Relaxed point defects in SbRbOF4 (P21/m)

Each is one defect in a periodic cell, named by the atoms that it adds and removes. Nearby atoms may have rearranged, and its site needn't be the most stable one. Unless it was free, the lattice is the bulk crystal's, which may come from another functional.

One F vacancy (F31O8Rb8Sb8, charge -1), loosely relaxed in r2SCAN+rVV10:
55
Lattice="-5.6164 -7.2748 5.279 5.6164 -7.2748 -5.279 5.5806 -7.2748 5.3399" pbc="T T T"
F 4.586 -7.663 -3.78
Rb 2.798 -9.085 -2.112
F 6.616 -11.483 -1.583
F 3.906 -11.447 -0.911
F 3.873 -6.861 -0.852
O 5.46 -9.219 -0.761
Sb 5.571 -14.547 0.045
Sb 5.569 -10.959 -0.044
Sb 0.047 -7.27 -0.002
Sb 0.024 -3.633 -0.015
Sb 5.475 -7.394 0.331
O 0.162 -12.738 0.584
O 0.231 -5.446 0.627
O 5.688 -12.742 0.7
F 1.628 -14.958 0.87
F 7.224 -10.6 0.898
F 1.652 -10.527 0.877
F 1.697 -7.693 0.887
F 1.649 -3.182 0.889
F 7.221 -14.91 0.966
F 4.553 -10.497 1.548
F 4.541 -14.917 1.62
F -0.971 -10.533 1.555
F -0.891 -7.659 1.614
F -0.976 -3.247 1.565
Rb 2.94 -5.407 2.081
Rb 2.787 -12.764 2.261
Rb 8.534 -12.732 2.28
Rb -2.87 -9.103 3.055
Rb 2.653 -9.116 3.187
Rb 2.557 -16.308 3.318
F 6.587 -18.572 3.717
F 6.588 -14.161 3.735
F 6.584 -11.298 3.731
F 0.968 -11.261 3.764
F 0.996 -6.893 3.753
F 0.821 -14.147 3.964
F 3.97 -6.872 4.321
F 3.944 -18.583 4.409
F 3.953 -11.334 4.444
F -1.673 -6.896 4.372
F 3.986 -14.113 4.46
F -1.682 -11.245 4.457
O 5.443 -16.359 4.692
O -0.167 -9.076 4.672
O 5.411 -9.1 4.652
Sb 5.592 -18.185 5.299
Sb 5.584 -7.278 5.282
Sb -0.02 -10.879 5.389
F 1.843 -15.023 6.137
O 0.113 -12.619 6.099
F 1.671 -10.373 6.211
F -1.06 -10.347 6.935
Rb 2.829 -12.741 7.364
F 0.964 -14.178 8.972

One O vacancy (F32O7Rb8Sb8, charge +1, atomic moments summing to 0.6 μB), loosely relaxed in r2SCAN+rVV10:
55
Lattice="-5.6164 -7.2748 5.279 5.6164 -7.2748 -5.279 5.5806 -7.2748 5.3399" pbc="T T T"
F 4.676 -7.364 -3.68
Rb 2.734 -9.052 -2.174
F 6.594 -11.302 -1.594
F 3.943 -11.296 -0.899
F 3.954 -6.857 -0.855
O 5.444 -9.081 -0.639
Sb 5.596 -10.907 -0.008
Sb 0.003 -7.263 0.054
Sb -0.001 -3.644 0.053
O 5.739 -12.731 0.636
O 0.186 -5.453 0.716
F 7.253 -14.947 0.881
F 1.631 -14.702 0.88
F 1.635 -10.766 0.877
F 7.25 -10.512 0.889
F 1.667 -7.747 0.857
F 1.665 -3.162 0.855
F 4.624 -14.955 1.591
F -0.929 -10.822 1.607
F 4.618 -10.507 1.592
F -0.928 -7.748 1.643
F 4.615 -7.676 1.623
F -0.929 -3.163 1.646
Rb 2.893 -5.452 2.103
Rb 3.063 -12.731 2.311
Rb 8.31 -12.729 2.269
Rb 2.671 -16.343 3.141
Rb -2.882 -9.135 3.105
Rb 2.674 -9.116 3.144
F 6.546 -18.644 3.701
F 0.986 -14.138 3.727
F 0.991 -11.322 3.728
F 0.975 -6.881 3.68
F 6.496 -14.15 3.769
F 6.492 -11.306 3.768
F 3.899 -18.654 4.444
F -1.662 -11.327 4.42
F -1.674 -6.889 4.38
F 3.905 -6.793 4.433
F 3.905 -14.148 4.57
F 3.901 -11.313 4.573
O -0.17 -9.104 4.637
O 5.398 -16.362 4.712
O 5.388 -9.095 4.713
Sb 5.558 -18.162 5.262
Sb -0.011 -14.544 5.312
Sb -0.01 -10.915 5.311
Sb -0.02 -7.279 5.267
Sb 5.557 -7.294 5.259
O 0.15 -12.729 5.969
F 1.63 -14.967 6.214
F 1.63 -10.493 6.216
F -1.004 -10.506 6.899
Rb 2.903 -12.729 7.439
F 0.94 -14.102 8.978

One interstitial F atom (F33O8Rb8Sb8, charge +1), loosely relaxed in r2SCAN+rVV10:
57
Lattice="-5.6164 -7.2748 5.279 5.6164 -7.2748 -5.279 5.5806 -7.2748 5.3399" pbc="T T T"
Sb 5.614 -7.278 -5.224
F 4.673 -7.747 -3.635
Rb 2.687 -9.087 -2.175
F 6.53 -11.286 -1.542
F 4.009 -6.778 -0.885
F 3.893 -11.304 -0.815
O 5.34 -9.077 -0.572
Sb 0 -10.944 0.084
Sb 5.553 -10.905 0.062
F 2.521 -8.225 0.647
O -0.01 -5.533 0.613
O 0.134 -12.751 0.738
O 5.73 -12.729 0.682
F 1.522 -6.87 0.731
F 1.668 -15.007 0.868
F 7.221 -14.939 0.944
F 7.207 -10.487 0.934
F 1.649 -3.404 0.918
F 1.639 -10.538 0.959
F -1.028 -7.718 1.521
F 4.548 -14.957 1.557
F -0.976 -10.463 1.643
F -0.968 -3.31 1.598
F 4.592 -10.519 1.673
F 4.773 -7.61 1.707
Rb 2.87 -12.74 2.11
Rb 8.482 -12.727 2.202
Rb 3.139 -5.399 2.371
Rb 2.609 -16.444 3.072
Rb -2.938 -9.078 3.144
Rb 2.715 -9.118 3.299
F 6.26 -14.108 3.613
F 0.979 -14.199 3.694
F 0.96 -11.316 3.67
F 1.011 -6.856 3.715
F 6.514 -18.607 3.81
F 6.581 -11.361 3.789
F -1.641 -6.856 4.344
F 3.627 -14.194 4.393
F -1.672 -11.279 4.441
F 3.961 -11.407 4.471
F 3.899 -18.538 4.575
O -0.145 -9.076 4.622
F 3.902 -6.881 4.566
O 5.512 -16.391 4.69
O 5.427 -9.091 4.696
Sb 5.289 -14.588 5.165
Sb 0.009 -14.522 5.31
Sb 0.009 -10.889 5.275
Sb 5.584 -10.879 5.33
Sb -0.02 -7.263 5.284
O 0.197 -12.699 5.938
F 1.682 -14.963 6.145
F 1.69 -10.486 6.123
F -0.92 -10.475 6.902
Rb 2.78 -12.711 7.544
F 0.904 -14.122 9.074

One interstitial O atom (F32O9Rb8Sb8, charge -2), loosely relaxed in r2SCAN+rVV10:
57
Lattice="-5.6164 -7.2748 5.279 5.6164 -7.2748 -5.279 5.5806 -7.2748 5.3399" pbc="T T T"
Sb 5.584 -7.331 -5.207
F 4.392 -7.757 -3.788
Rb 2.777 -9.189 -1.98
F 6.51 -11.395 -1.397
F 3.988 -6.861 -1.064
F 3.951 -11.456 -0.926
O 5.467 -9.151 -0.651
Sb 5.568 -7.351 0.051
Sb 5.484 -10.938 0.207
O 5.784 -12.864 0.716
O 0.026 -12.778 0.724
O 0.091 -5.517 0.681
F 1.59 -10.577 0.862
F 7.279 -10.574 0.929
F 7.201 -15.11 0.994
F 1.583 -3.291 0.954
F 1.508 -15.059 1.105
F 1.389 -7.813 1.127
F 3.941 -7.588 1.157
F -1.25 -7.689 1.459
F 4.503 -15.063 1.608
F -1.016 -10.531 1.645
F -1.028 -3.287 1.635
O 4.489 -10.643 1.716
Rb 2.798 -12.781 2.188
Rb 8.406 -12.782 2.209
Rb 2.746 -5.464 2.249
Rb -3.008 -9.154 3.09
Rb 2.789 -9.153 3.123
Rb 2.538 -16.398 3.313
F 0.642 -14.114 3.537
F 6.44 -18.664 3.764
F 6.544 -11.403 3.828
F 0.976 -11.328 3.797
F 0.99 -7.027 3.759
F 6.749 -14.271 3.921
F 4.132 -14.108 4.16
F 4.042 -6.9 4.308
F -1.727 -11.342 4.403
F -1.665 -6.971 4.381
F 3.838 -18.65 4.512
F 3.842 -11.357 4.564
O 5.333 -16.43 4.709
O -0.235 -9.174 4.7
O 5.433 -9.143 4.734
Sb 5.521 -14.606 5.347
Sb -0.043 -7.357 5.347
Sb 5.497 -18.244 5.374
F 1.954 -14.633 5.41
Sb -0.093 -10.985 5.352
Sb 5.525 -10.967 5.38
O 0.039 -12.777 6.01
F 1.517 -10.558 6.323
F -1.144 -10.569 6.911
F 0.517 -15.242 7.12
Rb 2.722 -12.812 7.474
F 1.165 -14.133 9.327

One interstitial O atom (F32O9Rb8Sb8, charge -1, atomic moments summing to 0.8 μB), loosely relaxed in r2SCAN+rVV10:
57
Lattice="-5.6164 -7.2748 5.279 5.6164 -7.2748 -5.279 5.5806 -7.2748 5.3399" pbc="T T T"
Sb 5.579 -7.325 -5.233
F 4.384 -7.74 -3.81
Rb 2.748 -9.17 -2.015
F 6.582 -11.431 -1.556
F 3.983 -6.859 -1.011
F 3.989 -11.452 -0.935
O 5.425 -9.19 -0.639
Sb 5.601 -10.988 0.025
Sb 5.546 -14.621 0.101
Sb 5.552 -7.369 0.082
O 0.04 -12.774 0.707
O 5.728 -12.799 0.742
O 0.093 -5.504 0.682
F 7.313 -10.6 0.835
F 1.611 -10.577 0.872
F 1.605 -3.286 0.924
F 1.496 -15.052 1.094
F 7.157 -15.039 1.055
F 3.914 -7.749 1.141
F 1.368 -7.803 1.17
F -1.256 -7.682 1.466
F 4.482 -14.989 1.646
F -0.998 -10.527 1.638
F -1.035 -3.28 1.621
O 4.599 -10.636 1.68
F 6.083 -8.076 1.845
Rb 2.697 -12.798 2.247
Rb 2.81 -5.504 2.163
Rb 8.459 -12.767 2.255
Rb -2.986 -9.152 3.088
Rb 2.689 -9.14 3.21
Rb 2.592 -16.376 3.286
F 0.626 -14.172 3.567
F 6.482 -18.65 3.769
F 0.932 -11.352 3.824
F 6.51 -11.393 3.787
F 0.987 -6.959 3.833
F 6.75 -14.249 3.939
F 4.113 -14.101 4.188
F 4.037 -6.898 4.281
F -1.674 -6.941 4.414
F 3.86 -18.641 4.486
F -1.746 -11.33 4.456
F 3.867 -11.344 4.507
O 5.356 -16.42 4.709
O -0.226 -9.163 4.739
O 5.422 -9.142 4.718
Sb 5.512 -18.236 5.363
Sb 5.52 -14.597 5.36
Sb -0.108 -10.988 5.392
Sb 5.535 -10.96 5.377
F 1.922 -14.664 5.457
O -0.002 -12.798 6.054
F 1.526 -10.565 6.314
F -1.121 -10.539 6.955
Rb 2.733 -12.806 7.464
F 1.158 -14.14 9.294

One interstitial Rb atom (F32O8Rb9Sb8, charge +1), relaxed in r2SCAN+rVV10:
57
Lattice="-5.6164 -7.2748 5.279 5.6164 -7.2748 -5.279 5.5806 -7.2748 5.3399" pbc="T T T"
F 4.748 -7.635 -3.617
Rb 2.815 -9.09 -2.031
F 6.556 -11.381 -1.555
F 3.952 -11.356 -0.769
F 3.952 -6.826 -0.761
O 5.457 -9.093 -0.63
Sb 0.058 -14.519 0.039
Sb 5.63 -10.906 0.045
Sb 0.06 -3.664 0.041
Sb 5.649 -14.517 0.273
O 0.166 -12.664 0.553
O 0.167 -5.519 0.555
F 1.503 -10.451 0.65
F 1.503 -7.734 0.652
O 5.821 -12.685 0.786
F 1.744 -14.869 0.871
F 7.275 -10.475 0.909
F 1.746 -3.317 0.873
F 7.286 -14.954 1.153
F 4.65 -10.48 1.634
F 4.659 -7.705 1.638
F -0.866 -3.271 1.663
F 4.506 -14.793 1.764
Rb 2.78 -12.565 2.101
Rb 2.782 -5.62 2.102
Rb 8.555 -12.721 2.255
Rb 0.228 -9.096 2.576
Rb 2.568 -16.367 3.123
Rb -3.068 -9.09 3.177
Rb 3.163 -9.093 3.359
F 6.546 -18.614 3.536
F 6.545 -14.118 3.539
F 0.937 -14.081 3.721
F 6.565 -11.302 3.743
F 1.148 -11.178 3.98
F 1.141 -7.005 3.976
F 3.861 -18.716 4.166
F 3.862 -14.016 4.169
F -1.454 -11.268 4.372
F -1.463 -6.917 4.379
O 5.288 -16.366 4.457
F 3.962 -11.312 4.538
F 3.96 -6.872 4.537
O 5.529 -9.092 4.786
Sb 5.469 -18.22 5.038
Sb 5.469 -14.514 5.041
O -0.225 -9.093 5.1
Sb 0.016 -14.555 5.325
Sb 0.037 -10.943 5.553
O 0.21 -12.775 6.065
F 1.666 -14.987 6.181
F 1.672 -10.504 6.435
F 4.301 -17.849 6.531
F 4.305 -14.883 6.536
F -1.11 -10.669 7.042
Rb 2.941 -12.737 7.535
F 0.946 -14.155 9.021

One interstitial Sb atom (F32O8Rb8Sb9, charge +5), loosely relaxed in r2SCAN+rVV10:
57
Lattice="-5.6164 -7.2748 5.279 5.6164 -7.2748 -5.279 5.5806 -7.2748 5.3399" pbc="T T T"
F 4.958 -7.713 -3.618
Rb 2.532 -9.011 -2.309
F 6.495 -11.058 -1.84
F 4.692 -6.22 -1.75
F 3.872 -11.047 -0.955
O 5.438 -8.818 -0.776
Sb 5.593 -10.835 -0.202
Sb 0.073 -7.277 0.203
Sb -0.018 -3.693 0.164
O 5.764 -12.688 0.336
O -0.497 -12.834 0.628
F 7.249 -10.385 0.635
F 7.257 -14.948 0.689
F 1.846 -7.663 0.798
F 1.662 -3.104 0.841
O 0.166 -5.472 0.882
F 1.526 -14.233 1.079
F 4.741 -15.042 1.429
F 1.539 -11.647 1.359
F 4.756 -10.337 1.438
F -0.841 -10.706 1.746
F 4.524 -7.623 1.735
F -0.948 -3.056 1.681
F -0.769 -7.942 1.759
Rb 7.994 -12.669 2.101
Rb 2.802 -5.379 2.189
Sb 0.487 -13.037 2.315
Rb 4.041 -12.737 2.544
Rb 2.817 -16.317 3.02
Rb 2.59 -9.289 3.042
Rb -2.928 -9.241 3.179
F 0.956 -6.976 3.476
F 1.537 -13.939 3.617
F 0.731 -11.556 3.605
F 6.37 -14.126 3.82
F 6.364 -11.429 3.834
F 6.629 -18.808 4.055
F -1.721 -6.969 4.317
F 3.77 -18.509 4.433
F 3.696 -7.018 4.353
O -0.181 -9.201 4.536
O 5.458 -9.194 4.598
F -1.779 -11.383 4.748
O 5.672 -16.406 4.793
F 3.913 -14.317 4.797
F 3.842 -11.317 4.757
Sb 5.352 -7.423 5.109
Sb -0.007 -7.292 5.07
Sb 5.39 -18.168 5.292
Sb -0.1 -10.862 5.458
Sb 0.097 -14.592 5.598
O 0.223 -12.76 5.955
F 1.676 -10.586 6.024
F 1.743 -14.983 6.378
F -0.778 -10.572 7.192
Rb 2.987 -12.695 7.528
F 0.87 -14.082 9.041

One interstitial Sb atom (F32O8Rb8Sb9, charge +3), loosely relaxed in r2SCAN+rVV10:
57
Lattice="-5.6164 -7.2748 5.279 5.6164 -7.2748 -5.279 5.5806 -7.2748 5.3399" pbc="T T T"
F 4.767 -7.612 -3.523
Rb 2.792 -9.094 -2.23
F 6.559 -11.437 -1.635
F 3.921 -11.333 -0.838
O 5.461 -9.092 -0.75
F 3.916 -6.851 -0.832
Sb 5.618 -10.895 -0.074
Sb 5.489 -14.482 0.1
Sb 0.099 -14.516 0.154
Sb 0.097 -3.673 0.152
O 5.777 -12.706 0.662
O 0.199 -12.636 0.701
O 0.195 -5.554 0.696
F 7.159 -15.033 0.805
F 7.297 -10.513 0.767
F 1.575 -10.424 0.853
F 1.572 -7.762 0.851
F 1.792 -14.823 0.959
F 1.79 -3.371 0.959
F 4.734 -10.491 1.57
F -0.936 -10.403 1.637
F -0.94 -7.787 1.635
F 4.735 -7.693 1.572
F 4.551 -14.981 1.652
F -0.848 -3.303 1.755
Rb 8.465 -12.738 2.14
Rb 2.951 -12.622 2.242
Rb 2.953 -5.564 2.243
Sb 0.395 -9.091 2.634
Rb 2.592 -16.37 3.188
Rb 3.418 -9.093 3.349
F 6.557 -18.551 3.594
F 6.553 -14.188 3.589
F 0.937 -14.02 3.642
F 0.845 -11.111 3.639
F 0.842 -7.067 3.636
F 6.515 -11.372 3.827
F -1.704 -11.308 4.369
F -1.706 -6.874 4.371
F 3.868 -18.609 4.477
F 3.866 -14.13 4.473
O -0.361 -9.091 4.595
O 5.332 -16.37 4.69
F 3.98 -11.33 4.67
F 3.984 -6.856 4.671
O 5.597 -9.094 4.908
Sb 5.581 -18.229 5.168
Sb -0.001 -14.562 5.206
Sb 5.579 -14.51 5.164
Sb -0.127 -10.975 5.38
O 0.161 -12.751 5.939
F 1.679 -14.946 6.045
F 1.539 -10.422 6.091
F -1.069 -10.481 6.931
Rb 2.848 -12.722 7.418
Rb 2.28 -16.366 8.378
F 0.901 -14.09 9.11

One interstitial Sb atom (F32O8Rb8Sb9, charge +4, atomic moments summing to 0.9 μB), loosely relaxed in r2SCAN+rVV10:
57
Lattice="-5.6164 -7.2748 5.279 5.6164 -7.2748 -5.279 5.5806 -7.2748 5.3399" pbc="T T T"
F 4.704 -7.613 -3.672
Rb 2.606 -9.017 -2.206
F 6.566 -11.165 -1.764
F 4.555 -6.526 -1.386
F 3.932 -11.114 -0.906
O 5.546 -8.921 -0.741
Sb 5.651 -10.84 -0.142
Sb 0.064 -7.281 0.184
Sb -0.014 -3.695 0.154
O 5.784 -12.695 0.437
F 7.325 -14.924 0.745
F 7.303 -10.446 0.735
F 1.842 -7.607 0.793
F 1.709 -3.183 0.795
O 0.142 -5.476 0.866
F 1.383 -14.279 1.116
F 1.401 -11.443 1.164
F 4.788 -15.021 1.495
F 4.778 -10.367 1.492
F 4.461 -7.596 1.507
F -0.941 -10.765 1.689
F -0.873 -3.053 1.713
F -0.769 -7.915 1.761
Rb 8.012 -12.686 2.181
Rb 2.851 -5.378 2.176
Sb 0.241 -12.999 2.375
Rb 3.839 -12.727 2.494
Rb 2.588 -9.272 2.936
Rb 2.756 -16.296 2.962
Rb -2.897 -9.221 3.179
F 0.989 -6.943 3.527
F 1.378 -14.013 3.737
F 0.878 -11.485 3.673
F 6.363 -14.115 3.809
F 6.319 -11.429 3.803
F 6.546 -18.751 3.851
F 3.731 -7.11 4.209
F 3.795 -18.381 4.375
F -1.671 -6.972 4.375
F -1.634 -11.377 4.611
O -0.097 -9.176 4.585
O 5.503 -9.187 4.645
O 5.719 -16.396 4.82
F 3.906 -14.323 4.765
F 3.833 -11.297 4.763
Sb 5.354 -7.4 5.091
Sb 0.049 -7.284 5.135
Sb 5.44 -18.179 5.254
Sb 0.132 -14.55 5.455
Sb -0.003 -10.864 5.469
O 5.04 -20.1 5.772
O 0.297 -12.731 5.987
F 1.721 -10.52 6.158
F 1.714 -14.98 6.365
F -0.85 -10.531 7.118
Rb 2.999 -12.716 7.562
F 0.914 -14.129 9.02

One interstitial Sb atom (F32O8Rb8Sb9, charge +2, atomic moments summing to 0.9 μB), loosely relaxed in r2SCAN+rVV10:
57
Lattice="-5.6164 -7.2748 5.279 5.6164 -7.2748 -5.279 5.5806 -7.2748 5.3399" pbc="T T T"
F 4.735 -7.67 -3.526
Rb 2.741 -9.094 -2.178
F 6.554 -11.409 -1.644
F 3.923 -11.332 -0.838
F 3.92 -6.852 -0.836
O 5.454 -9.092 -0.729
Sb 5.619 -10.902 -0.066
Sb 5.516 -14.504 0.077
Sb 0.092 -14.539 0.165
Sb 0.092 -3.648 0.167
O 5.787 -12.715 0.646
O 0.203 -12.687 0.728
O 0.201 -5.5 0.729
F 7.186 -15.03 0.811
F 7.29 -10.504 0.782
F 1.584 -10.455 0.882
F 1.582 -7.733 0.883
F 1.781 -14.895 0.979
F 1.783 -3.296 0.978
F 4.584 -14.981 1.649
F 4.731 -10.503 1.578
F 4.727 -7.683 1.577
F -0.987 -10.398 1.752
F -0.991 -7.791 1.752
F -0.878 -3.241 1.756
Rb 8.508 -12.719 2.106
Rb 2.926 -12.629 2.184
Rb 2.928 -5.556 2.185
Sb 0.378 -9.091 2.497
Rb -3.269 -9.093 3.079
Rb 2.646 -16.368 3.24
Rb 3.374 -9.094 3.342
F 6.608 -18.633 3.529
F 6.609 -14.103 3.527
F 0.934 -14.048 3.635
F 0.865 -11.156 3.646
F 0.858 -7.025 3.644
F 6.529 -11.357 3.847
F 3.796 -18.722 4.434
F 3.794 -14.013 4.431
F -1.71 -11.321 4.405
F -1.714 -6.865 4.41
O -0.337 -9.093 4.585
F 3.98 -11.307 4.667
F 3.982 -6.878 4.663
O 5.328 -16.369 4.751
O 5.581 -9.094 4.876
Sb 5.566 -18.294 5.096
Sb 5.565 -14.442 5.093
Sb 0 -14.557 5.213
Sb -0.099 -10.956 5.355
O 0.172 -12.745 5.926
F 1.671 -14.957 6.061
F 1.569 -10.429 6.094
F -1.035 -10.48 6.925
Rb 2.893 -12.741 7.386
F 0.915 -14.104 9.126

F in place of one Rb atom (F33O8Rb7Sb8, charge -2), loosely relaxed in r2SCAN+rVV10:
56
Lattice="-5.6164 -7.2748 5.279 5.6164 -7.2748 -5.279 5.5806 -7.2748 5.3399" pbc="T T T"
F 4.669 -7.717 -3.737
Rb 2.695 -9.129 -2.131
F 6.68 -11.121 -1.588
F 4.07 -11.391 -0.93
F 3.769 -6.898 -0.741
O 5.321 -9.101 -0.534
Sb 5.667 -10.934 0.027
Sb 0.056 -7.275 0.108
Sb 5.463 -7.284 0.104
Sb 0.01 -3.66 0.051
F 1.652 -14.986 0.507
O -0.095 -12.758 0.501
O 6.096 -12.751 0.516
F 1.642 -10.591 0.741
F 7.46 -15.031 0.784
O 0.295 -5.455 0.753
F 7.293 -10.444 0.941
F 1.645 -3.15 0.914
F 1.705 -7.737 0.972
F 4.748 -10.631 1.649
F -0.986 -10.518 1.573
F 5.056 -15.02 1.71
F -0.87 -7.704 1.742
F 4.498 -7.73 1.696
F -0.949 -3.252 1.668
F 2.924 -13.126 2.216
Rb 8.522 -12.749 2.233
Rb 2.86 -5.404 2.249
Rb 2.723 -15.673 2.899
Rb 2.69 -9.559 3.047
Rb -2.912 -9.057 3.181
F 1.048 -7.021 3.631
F 6.478 -18.592 3.655
F 0.694 -14.087 3.769
F 0.826 -11.433 3.788
F 6.606 -11.323 3.811
F 6.617 -14.136 3.854
F 3.859 -18.433 4.386
F 3.813 -6.999 4.356
F -1.538 -6.891 4.446
F -1.774 -11.293 4.471
F 3.928 -11.44 4.643
O 5.464 -16.337 4.725
O 5.325 -9.158 4.656
O -0.156 -9.132 4.677
F 3.932 -14.107 4.766
Sb 5.498 -7.301 5.217
Sb 5.535 -18.195 5.283
Sb 0.13 -7.302 5.291
Sb -0.096 -10.94 5.359
O -0.053 -12.744 6.076
F 1.533 -14.926 6.236
F 1.565 -10.584 6.269
F -1.098 -10.459 6.917
Rb 2.883 -12.77 7.473
F 0.763 -14.155 8.838

F in place of one Rb atom (F33O8Rb7Sb8, charge -1, atomic moments summing to 0.9 μB), loosely relaxed in r2SCAN+rVV10:
56
Lattice="-5.6164 -7.2748 5.279 5.6164 -7.2748 -5.279 5.5806 -7.2748 5.3399" pbc="T T T"
F 4.637 -7.7 -3.696
Rb 2.708 -9.128 -2.112
F 6.653 -11.211 -1.539
F 4.022 -11.389 -0.924
F 3.862 -6.893 -0.775
O 5.348 -9.121 -0.535
Sb 0.025 -7.252 0.029
Sb 0.043 -3.628 0.044
Sb 5.611 -10.954 0.052
Sb 5.534 -7.301 0.086
O 5.954 -12.771 0.6
O -0.064 -12.717 0.598
O 0.244 -5.443 0.698
F 1.664 -14.879 0.831
F 1.63 -10.531 0.804
F 7.349 -15.021 0.879
F 1.656 -7.712 0.928
F 7.226 -10.48 0.982
F 1.673 -3.191 0.957
F 4.608 -10.658 1.636
F -1.002 -10.473 1.582
F -0.964 -7.656 1.623
F -0.959 -3.233 1.629
F 4.805 -15.012 1.66
F 2.634 -13.25 1.665
F 4.572 -7.71 1.692
Rb 8.501 -12.737 2.219
Rb 2.874 -5.452 2.229
Rb 2.722 -16.12 3.107
Rb 2.674 -9.322 3.096
Rb -2.89 -9.075 3.164
F 6.497 -18.593 3.711
F 1.034 -6.983 3.69
F 0.843 -14.169 3.763
F 6.625 -14.141 3.796
F 0.919 -11.402 3.763
F 6.64 -11.298 3.81
F 3.872 -18.482 4.414
F -1.707 -11.331 4.444
F 3.89 -6.973 4.395
F -1.579 -6.905 4.403
F 3.96 -14.068 4.535
F 3.981 -11.317 4.523
O 5.416 -16.333 4.692
O -0.157 -9.139 4.669
O 5.499 -9.091 4.711
Sb 5.538 -18.166 5.315
Sb -0.045 -10.951 5.335
Sb 0.058 -7.315 5.309
Sb 5.547 -7.258 5.318
O 0.06 -12.759 6.029
F 1.587 -14.965 6.237
F 1.603 -10.559 6.246
F -1.05 -10.516 6.906
Rb 2.874 -12.746 7.478
F 0.92 -14.114 9.011

F in place of one Sb atom (F33O8Rb8Sb7, charge +2), loosely relaxed in r2SCAN+rVV10:
56
Lattice="-5.6164 -7.2748 5.279 5.6164 -7.2748 -5.279 5.5806 -7.2748 5.3399" pbc="T T T"
F 4.746 -7.636 -3.292
Rb 2.714 -9.066 -2.131
F 6.615 -11.269 -1.568
F 3.99 -11.324 -0.851
F 3.974 -6.848 -0.776
O 5.437 -9.08 -0.584
Sb 5.637 -10.91 0.031
Sb 0.026 -3.76 0.113
O 0.208 -12.82 0.312
F 0.285 -0.954 0.603
O 5.849 -12.737 0.657
F 1.614 -10.634 0.715
F 7.306 -14.996 0.823
F 1.637 -7.791 0.786
O 0.182 -5.522 0.776
F 7.275 -10.496 0.922
F 1.672 -3.218 0.877
F -0.893 -10.648 1.489
F -0.97 -7.798 1.512
F 4.716 -14.931 1.633
F 4.634 -10.548 1.619
F 4.681 -7.654 1.703
F -0.929 -3.215 1.655
Rb 2.874 -12.77 2.127
Rb 8.521 -12.764 2.179
Rb 2.882 -5.502 2.182
Rb 2.656 -16.288 3.049
Rb -2.837 -9.117 3.131
Rb 2.666 -9.097 3.11
F 6.484 -18.595 3.588
F 0.904 -6.891 3.643
F 0.978 -11.312 3.736
F 1.045 -14.123 3.817
F 6.557 -14.012 3.755
F 6.494 -11.166 3.785
F 3.876 -18.585 4.396
F -1.639 -11.352 4.422
F -1.645 -6.825 4.437
O 5.376 -16.287 4.484
F 3.932 -14.028 4.471
F 3.963 -11.193 4.516
O -0.208 -9.097 4.652
F 3.463 -6.831 4.759
O 5.385 -8.985 4.892
Sb 5.533 -18.05 5.138
Sb 5.575 -14.542 5.298
Sb -0.01 -10.913 5.323
Sb 0.013 -7.276 5.284
Sb 0.012 -14.544 5.36
F -3.502 -7.756 5.623
O 0.188 -12.721 6.014
F 1.633 -10.481 6.198
F 1.639 -14.97 6.273
F -1.024 -10.513 6.89
Rb 2.903 -12.744 7.497
F -0.257 -13.528 9.833

F in place of one Sb atom (F33O8Rb8Sb7, charge -2, atomic moments summing to 1.9 μB), loosely relaxed in r2SCAN+rVV10:
56
Lattice="-5.6164 -7.2748 5.279 5.6164 -7.2748 -5.279 5.5806 -7.2748 5.3399" pbc="T T T"
F 4.755 -7.817 -3.277
Rb 2.737 -9.097 -2.128
F 6.633 -11.307 -1.512
F 3.992 -11.321 -0.832
F 3.936 -6.865 -0.825
O 5.466 -9.106 -0.589
Sb -0.019 -3.593 0.034
Sb 5.635 -10.915 0.075
O 0.103 -5.452 0.635
F 2.091 -15.127 0.699
O 0.187 -12.749 0.686
O 5.826 -12.74 0.687
F 1.67 -10.483 0.879
F 7.191 -15.055 0.953
F 7.255 -10.495 0.998
F 1.615 -7.653 0.971
F 1.643 -3.33 0.965
F -1.061 -7.668 1.548
F 4.637 -14.92 1.638
F 4.602 -10.554 1.643
F -0.982 -10.499 1.557
F 4.572 -7.714 1.573
F -1.027 -3.302 1.641
Rb 8.722 -12.893 1.969
Rb 2.749 -12.808 2.009
Rb 2.977 -5.493 2.265
Rb 2.608 -16.327 3.078
Rb 2.818 -9.02 3.31
Rb -3.124 -8.937 3.357
F 6.605 -18.515 3.695
F 0.98 -11.27 3.695
F 0.943 -6.9 3.7
F 1.009 -14.108 3.763
F 6.641 -14.149 3.791
F 6.56 -11.313 3.783
F -1.673 -11.327 4.341
F 3.935 -18.489 4.376
F 3.967 -14.162 4.366
F -1.609 -6.767 4.387
F 3.913 -11.326 4.456
O 5.394 -9.07 4.641
F 3.489 -6.713 4.632
O 5.476 -16.369 4.703
O -0.242 -9.082 4.651
Sb 5.6 -18.232 5.309
Sb -0.017 -14.548 5.308
Sb 5.58 -14.549 5.339
Sb -0.053 -10.906 5.264
Sb -0.017 -7.273 5.309
F 5.579 -7.302 5.331
O 0.115 -12.716 5.928
F 1.648 -14.955 6.16
F 1.591 -10.502 6.17
F -1.052 -10.513 6.849
Rb 2.84 -12.723 7.473
F 0.831 -14.02 8.612
